Relaxed surfaces of Ga4Te11Zn9 (Pm)

Miller indices refer to the conventional cell with roughly a = 7.5 Å, b = 4.3 Å, c = 21.4 Å, beta = 96.6°. A slab's termination, or an adsorbate's site, needn't be the most stable one. Unless it was free, the lattice is the bulk crystal's, which may come from another functional.

A (100) slab (8 Ga, 22 Te and 18 Zn atoms), relaxed in r2SCAN with the first 20 atoms held:
48
Lattice="4.3257 0 0 0 21.3638 0 0 0 28.1095" pbc="T T F"
Zn 0 9.665 11.645
Ga 2.163 20.495 11.856
Te 0 7.024 11.951
Te 2.163 17.74 11.966
Ga 0 2.272 12.496
Zn 2.163 13.33 12.481
Ga 0 21.194 12.611
Te 2.163 10.688 12.778
Zn 2.163 6.29 13.285
Te 2.163 3.644 13.571
Zn 2.163 17.152 14.539
Te 2.163 14.508 14.851
Ga 0 20.845 15.032
Zn 2.163 10.084 15.353
Te 2.163 7.443 15.662
Te 0 18.172 15.696
Zn 2.163 2.983 16.161
Zn 0 13.755 16.18
Te 2.163 0.355 16.509
Te 0 11.115 16.478
Ga 0 20.188 7.207
Te 2.163 13.466 7.261
Zn 2.163 15.937 7.803
Te 2.163 6.448 8.067
Te 0 17.325 8.236
Zn 2.163 8.914 8.604
Zn 0 13.022 8.687
Te 0 10.281 9.06
Te 2.163 20.759 9.086
Zn 2.163 1.899 9.41
Zn 0 5.991 9.494
Te 0 3.277 9.903
Zn 0 16.723 10.837
Te 0 14.066 11.139
Zn 0 6.718 16.976
Te 0 4.07 17.258
Zn 0 17.734 18.319
Te 0 14.95 18.56
Zn 0 10.658 19.098
Zn 2.163 13.71 19.303
Ga 2.163 21.046 19.287
Te 0 7.881 19.373
Ga 0 0.691 19.574
Te 2.163 18.418 19.602
Ga 0 3.14 19.834
Zn 2.163 6.613 20.042
Te 2.163 11.422 20.384
Te 2.163 4.297 21.057

A (100) slab (8 Ga, 22 Te and 18 Zn atoms), relaxed in r2SCAN with the first 20 atoms held:
48
Lattice="4.3257 0 0 0 21.3638 0 0 0 28.1003" pbc="T T F"
Ga 0 20.845 11.292
Zn 2.163 10.084 11.613
Te 2.163 7.443 11.922
Te 0 18.172 11.956
Zn 2.163 2.983 12.421
Zn 0 13.755 12.44
Te 0 11.115 12.738
Te 2.163 0.355 12.768
Zn 0 6.693 13.251
Te 0 4.054 13.562
Zn 0 17.56 14.539
Te 0 14.916 14.815
Zn 0 10.513 15.314
Ga 2.163 21.343 15.524
Te 0 7.872 15.619
Te 2.163 18.588 15.635
Zn 2.163 14.178 16.15
Ga 0 3.12 16.164
Ga 0 0.678 16.28
Te 2.163 11.536 16.447
Te 0 13.855 7.179
Zn 0 16.295 7.761
Te 0 6.862 8.016
Te 2.163 17.683 8.182
Ga 2.163 20.384 8.36
Zn 0 9.33 8.536
Zn 2.163 13.393 8.631
Ga 0 21.193 8.796
Te 2.163 10.689 9.002
Ga 0 2.206 9.238
Zn 2.163 6.473 9.477
Te 2.163 3.689 9.81
Zn 2.163 17.11 10.863
Te 2.163 14.479 11.062
Zn 2.163 7.092 16.944
Te 2.163 4.456 17.197
Zn 2.163 18.202 18.301
Te 2.163 15.397 18.506
Ga 0 0.234 18.727
Zn 2.163 11.003 19.086
Zn 0 14.133 19.245
Te 2.163 8.273 19.318
Te 0 19.002 19.497
Zn 2.163 3.684 19.862
Zn 0 6.972 20.023
Te 2.163 1.083 20.137
Te 0 11.847 20.32
Te 0 4.681 21.02

A (010) slab (12 Ga, 33 Te and 27 Zn atoms), relaxed in r2SCAN with the first 24 atoms held:
72
Lattice="7.4571 0 0 -2.4295 21.2252 0 0 0 25.0742" pbc="T T F"
Te 3.732 0.07 11.456
Ga 6.427 0.756 11.456
Te 6.224 3.506 11.456
Zn 1.256 4.383 11.456
Te 1.265 7.045 11.456
Zn 6.234 7.946 11.456
Te 6.229 10.604 11.456
Zn 1.261 11.498 11.456
Te 1.268 14.157 11.456
Zn -1.225 15.032 11.456
Te -1.242 17.694 11.456
Zn 1.257 18.645 11.456
Ga 7.258 0.148 13.619
Ga 2.166 0.77 13.619
Te 2.521 3.501 13.619
Zn 5.018 4.403 13.619
Te 4.992 7.061 13.619
Zn 2.501 7.944 13.619
Te 2.497 10.602 13.619
Zn 4.987 11.492 13.619
Te 4.99 14.151 13.619
Zn 2.504 15.053 13.619
Te 2.512 17.71 13.619
Ga 4.991 18.934 13.619
Te 6.04 3.561 6.938
Te 3.639 0.183 7.015
Te 1.333 7.046 6.987
Te 6.134 10.647 6.969
Te 1.379 14.189 6.968
Te -1.257 17.754 7.085
Ga 6.083 1.017 7.695
Zn 0.799 4.628 7.69
Zn -0.836 8.228 7.675
Zn 0.87 11.77 7.679
Zn -0.794 15.305 7.728
Zn 0.975 18.929 7.694
Zn 2.418 7.905 9.227
Zn 5.053 11.443 9.228
Zn 2.451 14.978 9.228
Ga 2.259 0.813 9.281
Te 2.525 3.514 9.295
Zn 5.068 4.4 9.257
Te 4.958 7.063 9.3
Te 2.519 10.583 9.299
Te 4.977 14.126 9.303
Te 2.563 17.675 9.312
Ga 5.038 18.82 9.264
Ga 7.439 0.004 9.367
Te 3.737 0.085 15.738
Te 6.255 3.462 15.741
Te -1.254 17.732 15.742
Te 1.239 7.041 15.756
Te -1.208 10.597 15.765
Zn 1.314 11.486 15.849
Te 1.25 14.165 15.765
Zn -1.27 15.051 15.836
Zn 1.253 18.652 15.814
Ga 6.536 0.643 15.927
Zn 1.299 4.363 15.865
Zn 6.173 7.913 15.86
Zn 4.575 4.615 17.348
Zn 2.927 15.407 17.35
Zn 2.907 8.223 17.377
Zn 4.587 11.808 17.373
Ga 1.726 0.899 17.501
Ga 4.724 19.357 17.557
Te 2.459 17.828 17.99
Te 2.385 3.52 18.088
Te 5.073 7.048 18.073
Te 2.411 10.647 18.077
Te 5.09 14.225 18.07
Ga 6.92 0.438 18.554

A (31-1) slab (20 Ga, 55 Te and 45 Zn atoms), relaxed in r2SCAN with the first 24 atoms held:
120
Lattice="14.967 0 0 -4.961 21.2252 0 0 0 23.3426" pbc="T T F"
Ga 1.079 0.774 11.44
Ga 11.117 0.153 11.546
Te 3.735 0.075 11.722
Te 1.256 3.506 11.742
Te 8.727 3.511 11.72
Zn 6.251 4.408 11.75
Zn 13.717 4.388 11.72
Te -1.245 7.05 11.722
Te 6.238 7.066 11.721
Zn 1.246 7.949 11.714
Zn 8.732 7.951 11.718
Te 1.244 10.607 11.704
Te 8.729 10.609 11.707
Zn -1.247 11.503 11.708
Zn 6.235 11.497 11.706
Te -1.243 14.162 11.709
Te 6.237 14.156 11.703
Zn 8.731 15.037 11.7
Zn 1.247 15.058 11.7
Te 1.251 17.715 11.701
Te 8.722 17.699 11.679
Zn -1.249 18.65 11.688
Ga 6.237 18.939 11.693
Ga 8.828 0.762 11.902
Ga 8.38 0.735 6.773
Te 11.229 0.188 7.194
Te 8.872 3.587 7.187
Te 1.342 3.695 7.196
Te -1.367 7.14 7.25
Te 1.35 10.655 7.246
Te 8.82 10.652 7.239
Te -1.35 14.196 7.231
Te 6.13 14.207 7.247
Te 6.123 7.111 7.26
Te 8.812 17.743 7.299
Te 1.319 17.768 7.309
Ga 3.402 0.092 7.522
Ga -0.927 18.988 7.821
Ga 1.238 1.187 7.884
Zn 6.715 4.683 7.901
Zn -0.846 11.773 7.945
Zn 6.633 11.784 7.948
Zn 6.582 18.983 7.861
Zn -0.895 4.721 7.972
Zn 0.836 8.238 7.955
Zn 8.326 8.228 7.954
Zn 0.823 15.321 7.98
Zn 8.319 15.321 7.967
Ga 4.94 0.782 9.38
Zn 9.875 4.342 9.447
Ga 14.741 0.086 9.485
Ga 12.371 0.765 9.537
Zn 2.457 4.377 9.522
Zn 5.047 7.926 9.494
Zn 12.504 7.924 9.507
Zn 2.439 11.479 9.487
Zn 9.915 11.456 9.478
Zn -2.445 14.962 9.485
Zn 5.047 15.053 9.486
Te -2.517 17.651 9.549
Te 4.978 17.73 9.544
Ga 9.95 18.868 9.465
Te 7.523 0.114 9.558
Te 4.998 3.522 9.555
Te 12.435 3.519 9.564
Te 9.985 7.049 9.573
Te 2.511 7.052 9.563
Te 4.964 10.605 9.562
Te 12.451 10.605 9.562
Te 9.993 14.132 9.557
Te 2.521 14.159 9.554
Zn 2.469 18.706 9.551
Ga 12.321 0.81 13.588
Ga 7.259 0.132 13.689
Te 2.514 14.147 13.841
Te 4.95 17.697 13.796
Te 0.024 0.073 13.859
Te 4.976 3.478 13.882
Te 12.47 3.533 13.88
Zn 9.922 4.396 13.917
Te 2.526 7.077 13.861
Te 10.005 7.065 13.874
Zn 12.541 7.92 13.949
Te 4.976 10.608 13.869
Te 12.451 10.602 13.86
Zn 2.441 11.47 13.927
Zn 9.923 11.486 13.929
Te 9.995 14.172 13.861
Zn 5.039 15.007 13.924
Zn -2.448 15.062 13.922
Te -2.489 17.748 13.854
Zn 9.964 18.623 13.88
Ga 2.46 18.925 13.885
Zn 2.489 4.405 13.976
Zn 5.061 7.926 13.952
Ga 4.948 0.707 14.325
Ga 8.805 0.984 15.369
Zn 0.822 15.35 15.405
Zn 8.316 15.388 15.44
Zn 6.561 18.949 15.426
Zn 6.686 4.635 15.467
Zn -0.774 4.654 15.478
Zn 0.853 8.244 15.477
Zn 8.333 8.243 15.485
Zn -0.853 11.802 15.462
Zn 6.639 11.811 15.47
Ga -1.006 19.304 15.637
Ga 1.978 0.911 15.671
Te 1.292 17.781 16.021
Te 11.321 0.212 16.066
Te 8.781 17.825 16.096
Te 1.409 3.548 16.195
Te 8.9 3.547 16.2
Te -1.318 7.075 16.176
Te 6.166 7.063 16.173
Te 1.338 10.67 16.17
Te 8.826 10.671 16.171
Te -1.353 14.224 16.156
Te 6.141 14.235 16.17
Ga 4.12 0.309 16.778

A (110) slab (12 Ga, 33 Te and 27 Zn atoms), relaxed in r2SCAN with the first 24 atoms held:
72
Lattice="8.6209 0 0 -2.1015 21.2602 0 0 0 24.3433" pbc="T T F"
Ga 1.874 0.706 10.866
Ga 6.645 0.677 11.132
Te 2.181 3.423 11.2
Te 6.469 3.429 11.187
Zn 2.163 7.859 11.444
Zn 6.478 7.861 11.447
Te 2.16 10.512 11.595
Te 6.473 10.515 11.597
Zn 6.476 14.935 11.852
Zn 2.166 14.956 11.853
Te 2.173 17.609 12.01
Te 6.461 17.593 11.996
Zn 0.001 4.232 12.484
Zn 4.341 4.251 12.503
Te 0.009 6.89 12.642
Te 4.318 6.906 12.642
Zn 0.006 11.336 12.895
Zn 4.314 11.33 12.893
Te 4.317 13.984 13.047
Te 0.012 13.989 13.051
Zn 0.002 18.471 13.303
Ga 4.317 18.76 13.322
Ga 4.176 21.199 13.38
Te 0.042 21.116 13.478
Te 0.056 3.801 7.272
Te 4.346 3.79 7.276
Te 0.012 10.859 7.686
Te 4.328 10.862 7.684
Ga 0.635 1.337 7.934
Ga 3.168 1.54 7.856
Te 0.008 17.923 8.137
Te 4.345 17.931 8.133
Zn -0.018 8.43 8.349
Zn 4.366 8.434 8.349
Zn 6.514 4.245 8.701
Zn 2.184 4.451 8.715
Zn 0.015 15.489 8.793
Zn 4.326 15.5 8.789
Te 6.483 7.042 8.89
Te 2.176 7.125 8.885
Zn 2.17 11.412 9.093
Zn 6.481 11.418 9.095
Te 2.173 14.155 9.301
Te 6.479 14.155 9.301
Zn 2.172 18.594 9.525
Ga 6.498 18.801 9.524
Ga 6.324 21.203 9.69
Te 4.32 0.042 9.766
Ga 8.344 0.373 14.698
Te 4.323 3.125 14.925
Te 0.025 3.194 14.938
Ga 4.416 0.126 15.021
Zn 0.008 7.537 15.237
Zn 4.321 7.539 15.241
Te 0.008 10.289 15.344
Te 4.325 10.282 15.338
Zn 6.451 4.448 15.601
Zn 2.215 4.464 15.626
Zn 0.016 14.635 15.643
Zn 4.324 14.723 15.638
Te 0.088 17.325 15.677
Te 4.267 17.485 15.754
Zn 2.173 11.577 16.016
Zn 6.471 11.59 16.016
Zn 6.556 18.574 16.366
Te 6.475 6.789 16.547
Te 2.164 6.809 16.555
Ga 2.025 19.08 16.764
Te 2.182 13.911 16.953
Te 6.469 13.928 16.951
Te -1.618 20.958 17.166
Ga 3.393 0.164 17.53
